Relaxed point defects in BaPSe3 (P21/c)

Each is one defect in a periodic cell, named by the atoms that it adds and removes. Nearby atoms may have rearranged, and its site needn't be the most stable one. Unless it was free, the lattice is the bulk crystal's, which may come from another functional.

Se in place of one Ba atom (Ba11P12Se37, charge -3, atomic moments summing to 0.6 μB), loosely relaxed in r2SCAN:
60
Lattice="7.0923 8.0463 0.0072 7.2548 0 10.3894 6.9297 -8.0463 -10.375" pbc="T T T"
Se 13.102 -0.884 -9.366
Ba 11.026 -3.076 -7.9
Se 7.605 -3.809 -7.769
Se 13.611 0.628 -7.715
P 10.27 -7.115 -5.805
P 10.159 0.887 -5.751
Se 11.834 -5.595 -5.588
Se 12.776 -1.519 -5.437
Se 11.656 2.422 -5.403
Se 8.444 -6.402 -4.846
Se 9.354 -2.412 -4.845
Se 8.262 1.516 -4.821
P 10.908 -0.889 -4.563
Ba 10.387 -4.775 -2.657
Se 13.704 -4.004 -2.714
Se 6.466 -4.246 -2.616
Ba 7.329 -0.934 -2.625
Ba 14.417 -0.695 -2.595
Se 4.062 -0.083 -2.569
Se 11.037 -0.229 -2.483
Se 18.28 -0.117 -2.493
Ba 10.146 3.135 -2.525
P 13.903 -4.811 -0.676
P 6.853 2.993 -0.636
P 13.818 3.097 -0.566
Se 8.299 1.293 -0.485
Se 15.446 1.653 -0.382
Se 9.259 -2.474 -0.263
Se 16.423 -2.298 -0.348
Se 9.212 5.487 -0.312
Se 12 -5.474 0.127
Se 4.895 2.315 0.165
Se 5.81 -1.737 0.442
Se 12.975 -1.61 0.42
Se 11.98 2.362 0.363
P 7.166 4.92 0.47
P 14.601 -3.086 0.615
P 7.416 -3.201 0.664
Se 10.089 -0.001 2.545
Se 3.28 0.18 2.549
Se 7.48 4.085 2.535
Ba 11.065 -3.388 2.597
Se 17.141 0.205 2.595
Ba 13.919 0.737 2.631
Ba 6.724 0.795 2.552
Ba 10.722 4.873 2.592
Se 14.769 4.104 2.702
P 10.311 0.814 4.551
Se 11.858 2.359 4.674
Se 12.883 -1.665 4.878
Se 12.946 6.406 4.945
Se 8.482 1.548 5.489
Se 9.489 5.769 5.635
Se 9.468 -2.383 5.679
P 11.05 -0.896 5.819
P 11.122 7.225 5.824
Ba 10.514 3.293 7.723
Se 13.865 3.761 7.676
Ba 7.534 -0.833 7.97
Se 8.575 1.776 9.863

Se in place of one P atom (Ba12P11Se37, charge +1), loosely relaxed in r2SCAN:
60
Lattice="7.0923 8.0463 0.0072 7.2548 0 10.3894 6.9297 -8.0463 -10.375" pbc="T T T"
Se 12.8 -1.639 -9.999
Ba 13.788 0.696 -7.771
Ba 10.947 -3.234 -7.736
Se 7.643 -4.002 -7.629
P 10.214 -7.163 -5.788
P 10.231 0.88 -5.798
Se 11.829 2.358 -5.602
Se 11.823 -5.715 -5.513
Se 12.762 -1.608 -5.398
Se 8.345 -6.382 -4.948
Se 8.384 1.633 -4.902
Se 9.309 -2.355 -4.79
P 10.885 -0.869 -4.537
Se 13.601 -4.161 -2.67
Ba 10.209 -4.775 -2.601
Se 6.581 -4.173 -2.64
Ba 7.337 -0.761 -2.573
Ba 14.365 -0.64 -2.581
Ba 10.318 3.255 -2.593
Se 18.089 -0.221 -2.453
Se 3.997 -0.12 -2.535
Se 11.043 -0.128 -2.493
P 13.786 -5.1 -0.756
P 6.76 3.151 -0.625
P 13.846 3.152 -0.582
Se 16.504 -2.171 -0.483
Se 8.334 1.658 -0.383
Se 15.441 1.672 -0.343
Se 9.303 5.64 -0.274
Se 9.281 -2.408 -0.249
Se 11.996 -5.68 0.293
Se 4.888 2.44 0.268
Se 11.992 2.396 0.299
Se 5.829 -1.651 0.396
Se 12.903 -1.596 0.495
P 7.414 -3.131 0.646
Se 14.621 -3.148 0.62
P 7.444 4.905 0.613
Se 3.128 0.147 2.545
Se 10.179 0.123 2.533
Se 17.305 0.118 2.554
Ba 6.827 0.763 2.585
Ba 13.955 0.824 2.639
Ba 10.957 4.791 2.614
Ba 10.897 -3.244 2.667
Se 7.605 4.172 2.66
Se 14.678 4.198 2.703
P 10.374 0.868 4.572
Se 11.948 2.371 4.782
Se 12.921 -1.616 4.919
Se 12.855 6.408 4.964
Se 8.515 1.592 5.471
Se 9.487 -2.371 5.611
Se 9.381 5.688 5.584
P 11.069 -0.873 5.82
P 10.987 7.131 5.838
Ba 10.523 3.275 7.716
Se 13.837 3.875 7.717
Ba 7.508 -0.826 7.773
Se 8.528 1.623 9.93

Se in place of one P atom (Ba12P11Se37, charge +3), loosely relaxed in r2SCAN:
60
Lattice="7.0923 8.0463 0.0072 7.2548 0 10.3894 6.9297 -8.0463 -10.375" pbc="T T T"
Ba 11.142 -3.413 -7.661
Ba 13.866 0.554 -7.738
Se 7.706 -3.832 -7.427
P 10.174 0.843 -5.886
P 10.241 -7.144 -5.74
Se 11.808 2.283 -5.74
Se 12.733 -1.644 -5.366
Se 11.9 -5.79 -5.305
Se 8.361 -6.347 -4.951
Se 9.182 -2.366 -4.959
Se 8.37 1.638 -4.964
P 10.811 -0.899 -4.631
Se 6.584 -4.177 -2.66
Ba 10.109 -4.657 -2.577
Ba 7.255 -0.722 -2.58
Ba 14.21 -0.423 -2.575
Ba 10.287 3.239 -2.621
Se 13.61 -4.126 -2.541
Se 10.861 -0.286 -2.544
Se 3.94 -0.125 -2.511
Se 18.135 -0.126 -2.422
Se 16.895 -1.585 -1.049
P 13.704 -5.315 -0.809
P 6.818 3.113 -0.6
P 13.835 3.194 -0.578
Se 8.372 1.607 -0.361
Se 15.44 1.724 -0.294
Se 9.261 -2.359 -0.229
Se 9.356 5.606 -0.238
Se 11.965 2.428 0.248
Se 11.987 -5.763 0.344
Se 4.928 2.409 0.273
Se 5.799 -1.602 0.382
Se 5.905 6.344 0.415
P 7.374 -3.079 0.646
Se 12.974 -1.624 0.558
P 7.499 4.864 0.642
Se 14.986 -2.609 1.051
Se 17.206 -0.034 2.504
Se 10.203 0.199 2.563
Se 3.219 0.256 2.565
Ba 6.877 0.719 2.628
Ba 13.85 0.908 2.637
Ba 10.986 4.795 2.626
Ba 10.83 -3.179 2.686
Se 7.669 4.124 2.694
Se 14.624 4.254 2.705
P 10.356 0.911 4.618
Se 12.896 -1.578 4.925
Se 11.931 2.411 4.852
Se 12.827 6.364 5.036
Se 8.495 1.6 5.534
Se 9.467 -2.362 5.598
Se 9.295 5.726 5.646
P 11.039 -0.851 5.831
P 10.939 7.097 5.804
Ba 10.578 3.324 7.747
Se 13.908 3.844 7.742
Ba 7.611 -0.869 7.843
Se 8.572 1.705 10.042

Se in place of one P atom (Ba12P11Se37, charge -1), relaxed in r2SCAN:
60
Lattice="7.0923 8.0463 0.0072 7.2548 0 10.3894 6.9297 -8.0463 -10.375" pbc="T T T"
Se 12.826 -1.704 -9.925
Ba 10.622 -3.284 -7.859
Ba 13.785 0.702 -7.749
Se 7.355 -4.207 -7.419
P 10.127 0.81 -5.875
P 10.24 -7.167 -5.773
Se 11.724 2.288 -5.667
Se 11.776 -5.619 -5.625
Se 12.689 -1.678 -5.504
Se 8.287 1.562 -4.959
Se 8.391 -6.513 -4.813
Se 9.257 -2.41 -4.818
P 10.835 -0.915 -4.625
Se 6.526 -4.128 -2.692
Ba 10.274 3.211 -2.677
Ba 10.322 -4.764 -2.594
Se 13.667 -4.157 -2.587
Ba 7.366 -0.791 -2.578
Se 11.032 -0.148 -2.597
Ba 14.395 -0.843 -2.513
Se 4.008 -0.128 -2.516
Se 18.33 -0.007 -2.519
P 6.805 3.135 -0.594
P 13.805 3.171 -0.646
P 13.863 -4.838 -0.529
Se 16.637 -2.383 -0.545
Se 8.377 1.627 -0.407
Se 15.386 1.67 -0.44
Se 15.465 -6.307 -0.309
Se 9.349 5.612 -0.266
Se 9.292 -2.423 -0.249
Se 11.93 2.478 0.237
Se 12.01 -5.624 0.322
Se 12.579 -1.49 0.258
Se 4.944 2.394 0.29
Se 5.857 -1.626 0.419
P 7.417 -3.15 0.614
P 7.5 4.881 0.653
Se 14.603 -2.862 0.863
Se 17.163 0.065 2.473
Ba 13.806 0.738 2.477
Ba 11.049 -3.236 2.59
Se 3.12 0.125 2.562
Se 10.172 0.157 2.569
Ba 6.85 0.798 2.602
Se 14.708 4.115 2.645
Ba 11.035 4.833 2.65
Se 7.725 4.131 2.685
P 10.366 0.9 4.602
Se 11.97 2.371 4.798
Se 12.912 -1.599 4.927
Se 12.988 6.464 4.948
Se 8.517 1.634 5.517
Se 9.478 -2.344 5.599
Se 9.562 5.72 5.655
P 11.064 -0.856 5.828
P 11.145 7.217 5.861
Ba 10.506 3.254 7.793
Se 13.868 3.893 7.76
Ba 7.577 -0.76 7.874

Se in place of one P atom (Ba12P11Se37, charge -3), loosely relaxed in r2SCAN:
60
Lattice="7.0923 8.0463 0.0072 7.2548 0 10.3894 6.9297 -8.0463 -10.375" pbc="T T T"
Ba 13.725 0.939 -7.863
Ba 10.639 -3.182 -7.808
Se 7.492 -4.083 -7.083
P 10.143 -7.263 -5.795
P 10.184 0.909 -5.844
Se 11.664 -5.696 -5.706
Se 12.744 -1.552 -5.551
Se 11.742 2.42 -5.602
Se 8.299 1.587 -4.944
Se 9.319 -2.333 -4.847
Se 15.42 1.372 -4.749
P 10.902 -0.829 -4.623
Se 13.626 -4.442 -2.952
Ba 10.364 -4.846 -2.651
Se 6.47 -4.097 -2.714
Ba 10.246 3.231 -2.661
Ba 7.359 -0.806 -2.636
Se 11.092 -0.094 -2.576
Se 4.038 -0.134 -2.53
Se 18.311 -0.088 -2.542
Ba 14.342 -1.14 -2.438
P 13.877 -4.74 -0.698
P 13.779 3.159 -0.686
P 6.783 3.131 -0.571
Se 15.327 1.629 -0.543
Se 8.339 1.599 -0.423
Se 9.281 -2.44 -0.333
Se 16.614 -2.217 -0.286
Se 9.361 5.582 -0.267
Se 11.969 -5.693 0.149
Se 11.918 2.497 0.244
Se 12.528 -1.346 0.296
Se 4.935 2.397 0.347
Se 5.876 -1.63 0.43
Se 5.934 6.335 0.491
P 7.427 -3.174 0.57
P 7.519 4.863 0.677
Se 14.637 -2.469 1.332
Ba 11.091 -3.299 2.438
Ba 13.872 0.659 2.435
Se 17.287 0.225 2.49
Se 3.001 0.003 2.551
Se 10.163 0.136 2.564
Ba 6.867 0.787 2.636
Se 14.759 4.087 2.596
Se 7.766 4.082 2.698
Ba 11.075 4.785 2.661
P 10.382 0.882 4.595
Se 12.011 2.325 4.803
Se 12.882 -1.682 4.892
Se 13.002 6.449 4.917
Se 8.556 1.671 5.548
Se 9.444 -2.336 5.607
Se 9.592 5.608 5.666
P 11.062 -0.877 5.817
P 11.133 7.154 5.833
Se 13.815 3.907 7.794
Ba 7.568 -0.693 7.888
Ba 10.416 3.28 7.939
Se 8.5 1.63 9.98

Se in place of one P atom (Ba12P11Se37, charge -5), loosely relaxed in r2SCAN:
60
Lattice="7.0923 8.0463 0.0072 7.2548 0 10.3894 6.9297 -8.0463 -10.375" pbc="T T T"
Ba 10.168 -3.253 -8.123
Ba 13.629 0.912 -7.907
Se 7.69 -4.547 -6.443
P 10.111 0.897 -5.974
P 10.213 -7.252 -5.757
Se 11.639 -5.595 -5.798
Se 12.7 -1.549 -5.657
Se 11.669 2.422 -5.748
Se 8.232 1.552 -5.033
Se 9.326 -2.36 -4.933
P 10.869 -0.804 -4.734
Se 15.547 1.257 -4.562
Se 13.699 -4.4 -2.821
Se 6.422 -4.077 -2.771
Ba 10.46 -4.745 -2.658
Ba 7.371 -0.823 -2.725
Se 11.077 -0.122 -2.666
Ba 10.237 3.16 -2.736
Se 18.531 0.071 -2.575
Se 4.033 -0.061 -2.489
Ba 14.359 -1.177 -2.373
P 13.744 3.195 -0.734
Se 16.664 -2.314 -0.609
Se 15.323 1.701 -0.593
P 6.837 3.101 -0.573
P 13.934 -4.493 -0.523
Se 8.377 1.548 -0.452
Se 9.258 -2.374 -0.363
Se 15.47 -6.249 -0.254
Se 9.397 5.548 -0.26
Se 11.985 -5.604 0.147
Se 12.444 -1.351 0.139
Se 11.887 2.532 0.199
Se 4.983 2.369 0.328
Se 5.852 -1.576 0.392
P 7.394 -3.136 0.508
Se 5.928 6.244 0.505
P 7.558 4.829 0.698
Ba 11.057 -3.169 2.32
Se 14.23 -2.949 2.29
Ba 13.803 0.472 2.277
Se 17.192 0.183 2.361
Se 14.698 4.092 2.526
Se 2.981 -0.012 2.606
Se 10.151 0.172 2.572
Ba 6.867 0.806 2.64
Se 7.892 4.017 2.696
Ba 11.149 4.822 2.677
P 10.356 0.905 4.615
Se 12.822 -1.604 4.833
Se 12.021 2.311 4.751
Se 13.117 6.477 4.918
Se 8.546 1.708 5.569
Se 9.431 -2.295 5.699
Se 9.736 5.654 5.672
P 11.054 -0.837 5.864
P 11.272 7.209 5.863
Se 13.889 3.914 7.804
Ba 10.442 3.347 7.95
Ba 7.675 -0.611 8.012

Se in place of one P atom (Ba12P11Se37, charge +2, atomic moments summing to 0.6 μB), loosely relaxed in r2SCAN:
60
Lattice="7.0923 8.0463 0.0072 7.2548 0 10.3894 6.9297 -8.0463 -10.375" pbc="T T T"
Se 12.809 -1.666 -9.956
Ba 13.773 0.73 -7.77
Se 7.541 -3.984 -7.601
Ba 10.932 -3.306 -7.637
P 10.208 0.876 -5.817
P 10.216 -7.156 -5.734
Se 11.814 2.336 -5.572
Se 11.864 -5.775 -5.359
Se 12.719 -1.606 -5.39
Se 8.357 -6.384 -4.888
Se 8.359 1.633 -4.931
Se 9.249 -2.35 -4.815
P 10.83 -0.872 -4.55
Se 6.562 -4.132 -2.64
Se 13.658 -4.076 -2.614
Ba 7.293 -0.738 -2.557
Ba 14.209 -0.574 -2.582
Ba 10.287 3.251 -2.594
Ba 10.229 -4.637 -2.548
Se 10.933 -0.154 -2.489
Se 3.952 -0.146 -2.518
Se 18.117 -0.141 -2.413
Se 16.98 -1.665 -1.045
P 13.843 -4.96 -0.654
P 6.766 3.142 -0.585
P 13.842 3.186 -0.586
Se 8.333 1.643 -0.35
Se 15.438 1.704 -0.367
Se 9.258 -2.354 -0.213
Se 9.319 5.611 -0.188
Se 12.012 -5.631 0.291
Se 11.987 2.416 0.283
Se 4.877 2.452 0.287
Se 5.796 -1.637 0.433
Se 12.966 -1.592 0.472
P 7.395 -3.104 0.664
Se 14.726 -3.101 0.653
P 7.448 4.873 0.675
Se 10.196 0.137 2.54
Se 17.317 0.106 2.535
Se 3.16 0.198 2.588
Ba 6.844 0.757 2.612
Ba 13.947 0.816 2.62
Ba 10.968 -3.236 2.655
Se 7.597 4.147 2.724
Se 14.68 4.207 2.712
Ba 10.966 4.768 2.653
P 10.38 0.867 4.582
Se 11.964 2.36 4.811
Se 12.927 -1.603 4.944
Se 12.869 6.391 5.039
Se 8.522 1.59 5.486
Se 9.483 -2.381 5.59
Se 9.345 5.685 5.627
P 11.06 -0.881 5.822
P 10.96 7.087 5.799
Ba 10.532 3.255 7.724
Ba 7.656 -0.812 7.849
Se 13.87 3.894 7.764
Se 8.551 1.684 9.981

Se in place of one P atom (Ba12P11Se37, charge -2, atomic moments summing to 0.6 μB), relaxed in r2SCAN:
60
Lattice="7.0923 8.0463 0.0072 7.2548 0 10.3894 6.9297 -8.0463 -10.375" pbc="T T T"
Ba 10.6 -3.251 -7.845
Ba 13.76 0.803 -7.806
Se 7.354 -4.107 -7.357
P 10.142 0.838 -5.86
P 10.217 -7.184 -5.782
Se 11.753 -5.633 -5.652
Se 11.728 2.325 -5.636
Se 12.706 -1.639 -5.535
Se 8.284 1.559 -4.949
Se 8.379 -6.538 -4.804
Se 9.287 -2.397 -4.813
P 10.86 -0.894 -4.63
Se 13.691 -4.252 -2.688
Se 6.481 -4.105 -2.701
Ba 10.253 3.209 -2.673
Ba 10.389 -4.793 -2.594
Ba 7.354 -0.803 -2.604
Se 11.058 -0.137 -2.595
Ba 14.376 -0.944 -2.501
Se 4.015 -0.138 -2.524
Se 18.34 -0.024 -2.536
P 13.787 3.17 -0.666
P 6.791 3.128 -0.585
P 13.877 -4.838 -0.534
Se 15.353 1.654 -0.494
Se 16.652 -2.259 -0.436
Se 8.354 1.607 -0.414
Se 9.286 -2.437 -0.282
Se 9.354 5.588 -0.268
Se 11.968 -5.728 0.242
Se 11.92 2.493 0.244
Se 12.532 -1.404 0.252
Se 4.937 2.391 0.318
Se 5.87 -1.624 0.431
Se 5.91 6.325 0.477
P 7.42 -3.165 0.6
P 7.51 4.864 0.667
Se 14.641 -2.513 1.078
Ba 13.823 0.683 2.444
Ba 11.091 -3.292 2.511
Se 17.205 0.114 2.488
Se 3.088 0.097 2.559
Se 10.167 0.139 2.571
Ba 6.859 0.797 2.618
Se 14.733 4.089 2.624
Se 7.756 4.101 2.694
Ba 11.057 4.821 2.658
P 10.369 0.887 4.603
Se 11.979 2.349 4.803
Se 12.897 -1.641 4.902
Se 13.003 6.463 4.928
Se 8.529 1.64 5.53
Se 9.47 -2.353 5.592
Se 9.581 5.695 5.66
P 11.064 -0.873 5.822
P 11.154 7.207 5.843
Se 13.831 3.891 7.774
Ba 7.581 -0.754 7.881
Ba 10.421 3.27 7.875
Se 8.527 1.618 10.028

Se in place of one P atom (Ba12P11Se37, charge -4, atomic moments summing to 0.6 μB), loosely relaxed in r2SCAN:
60
Lattice="7.0923 8.0463 0.0072 7.2548 0 10.3894 6.9297 -8.0463 -10.375" pbc="T T T"
Ba 10.404 -3.19 -7.962
Ba 13.684 0.886 -7.861
Se 7.662 -4.417 -6.608
P 10.129 0.908 -5.928
P 10.186 -7.258 -5.751
Se 11.655 -5.641 -5.739
Se 11.699 2.424 -5.716
Se 12.702 -1.568 -5.618
Se 8.254 1.586 -5.005
Se 9.305 -2.351 -4.902
P 10.868 -0.81 -4.698
Se 15.491 1.291 -4.617
Se 13.69 -4.437 -2.874
Se 6.441 -4.077 -2.763
Ba 7.377 -0.809 -2.683
Ba 10.24 3.205 -2.721
Ba 10.442 -4.795 -2.64
Se 11.069 -0.095 -2.643
Se 4.041 -0.076 -2.535
Se 18.405 -0.046 -2.522
Ba 14.309 -1.161 -2.428
P 13.761 3.184 -0.733
P 13.896 -4.599 -0.577
Se 15.321 1.668 -0.598
P 6.808 3.126 -0.586
Se 8.357 1.584 -0.458
Se 9.274 -2.411 -0.356
Se 16.519 -2.28 -0.412
Se 15.458 -6.306 -0.27
Se 9.376 5.579 -0.275
Se 12.494 -1.382 0.147
Se 11.982 -5.665 0.175
Se 11.903 2.516 0.198
Se 4.959 2.395 0.333
Se 5.869 -1.591 0.395
P 7.409 -3.154 0.528
Se 5.939 6.297 0.498
P 7.544 4.846 0.678
Se 14.385 -2.868 2.012
Ba 11.106 -3.204 2.329
Ba 13.822 0.52 2.306
Se 17.215 0.2 2.408
Se 10.158 0.154 2.544
Se 14.737 4.084 2.544
Se 3.011 0.005 2.599
Ba 6.867 0.807 2.631
Se 7.844 4.057 2.689
Ba 11.136 4.816 2.658
P 10.38 0.913 4.575
Se 12.035 2.324 4.737
Se 12.864 -1.611 4.892
Se 13.081 6.477 4.937
Se 8.568 1.72 5.535
Se 9.442 -2.3 5.634
Se 9.677 5.626 5.675
P 11.055 -0.838 5.82
P 11.214 7.174 5.863
Se 13.836 3.927 7.79
Ba 7.636 -0.6 7.957
Ba 10.402 3.332 7.976

P in place of one Se atom (Ba24P25Se71, charge -1), relaxed in r2SCAN:
120
Lattice="-7.2548 8.0463 -10.3894 -7.2548 -8.0463 -10.3894 -14.022 8.0463 10.3678" pbc="T T T"
Ba -14.735 0.915 -18.212
Se -16.754 2.366 -15.978
Se -13.078 1.592 -15.275
Se -12.111 -2.359 -15.178
P -10.531 -0.861 -14.966
Se -21.979 3.911 -13.064
Se -14.891 3.912 -13.056
Ba -14.082 -0.776 -12.971
Ba -18.235 3.253 -13.017
Ba -11.136 3.264 -13.016
Se -10.335 -0.105 -12.935
P -21.789 3.154 -11.029
P -14.688 3.157 -11.023
Se -13.107 1.664 -10.811
Se -12.14 -2.412 -10.68
Se -19.237 5.627 -10.678
Se -12.147 5.639 -10.675
Se -9.464 -5.647 -10.176
Se -8.516 -1.638 -10.068
Se -16.542 2.422 -10.119
Se -9.458 2.444 -10.117
Se -15.576 -1.664 -9.979
Se -22.674 6.387 -9.99
Se -15.581 6.389 -9.982
Se -8.475 6.42 -9.952
P -21.094 4.893 -9.778
P -13.997 4.898 -9.771
P -6.909 4.911 -9.757
P -6.94 -3.159 -9.621
Se -18.352 0.118 -7.878
Se -11.26 0.117 -7.862
Ba -7.52 0.703 -7.851
Se -25.448 8.168 -7.875
Se -18.365 8.168 -7.873
Ba -10.329 -3.262 -7.824
Ba -14.596 0.772 -7.82
Ba -24.656 4.799 -7.793
Ba -17.553 4.797 -7.788
Ba -10.44 4.806 -7.773
Se -11.276 8.163 -7.846
Ba -21.708 8.831 -7.828
Ba -14.598 8.827 -7.82
P -6.824 -3.831 -7.703
Se -20.897 4.131 -7.747
Se -13.795 4.14 -7.737
Se -6.717 4.122 -7.734
P -18.157 0.874 -5.842
P -11.064 0.867 -5.829
P -25.255 8.923 -5.839
P -18.162 8.928 -5.84
P -11.073 8.917 -5.812
Se -9.472 2.35 -5.627
Se -16.575 2.365 -5.63
Se -23.686 10.433 -5.646
Se -16.578 10.42 -5.627
Se -15.608 -1.607 -5.49
Se -8.521 -1.627 -5.476
Se -22.702 6.457 -5.511
Se -15.608 6.451 -5.497
Se -8.508 6.468 -5.482
Se -20.01 1.616 -4.945
Se -12.918 1.614 -4.927
Se -5.827 1.609 -4.937
Se -12.933 9.64 -4.91
Se -20.016 9.657 -4.937
Se -11.953 -2.364 -4.799
Se -4.89 -2.353 -4.786
Se -19.043 5.695 -4.818
Se -11.946 5.677 -4.785
P -17.463 -0.866 -4.59
P -10.373 -0.872 -4.574
P -3.294 -0.876 -4.575
P -17.463 7.187 -4.594
P -10.366 7.175 -4.574
Se -21.803 3.906 -2.719
Se -14.728 3.904 -2.67
Se -7.635 3.912 -2.668
Se -21.818 11.982 -2.68
Ba -13.92 -0.771 -2.598
Ba -6.845 -0.762 -2.593
Se -17.26 -0.11 -2.559
Ba -10.972 3.249 -2.626
Ba -18.092 3.283 -2.616
Ba -3.859 3.26 -2.624
Ba -21.021 7.256 -2.586
Ba -13.937 7.262 -2.584
Se -17.265 7.942 -2.561
Ba -18.077 11.309 -2.637
Se -10.192 -0.115 -2.533
Se -3.087 -0.115 -2.54
Se -10.169 7.927 -2.537
P -14.535 3.147 -0.635
P -21.614 3.211 -0.644
P -7.432 3.155 -0.634
P -21.621 11.219 -0.646
Se -20.048 1.673 -0.456
Se -12.948 1.655 -0.434
Se -5.852 1.66 -0.429
Se -20.039 9.725 -0.443
Se -12.952 9.706 -0.428
Se -19.127 5.628 -0.316
Se -11.997 5.63 -0.29
Se -19.072 13.68 -0.297
Se -16.389 2.404 0.258
Se -9.288 2.418 0.269
Se -16.389 10.467 0.26
Se -15.44 6.363 0.417
P -13.849 4.885 0.623
P -6.73 4.893 0.617
Se -18.185 8.183 2.498
Se -13.615 4.124 2.649
Se -6.514 4.133 2.644
Ba -17.607 4.771 2.553
Ba -10.298 4.797 2.597
Ba -14.458 8.8 2.563
P -17.991 8.919 4.539
Se -16.408 10.413 4.76
Se -15.479 6.412 4.882
Se -11.797 5.695 5.594
Ba -13.775 7.299 7.792
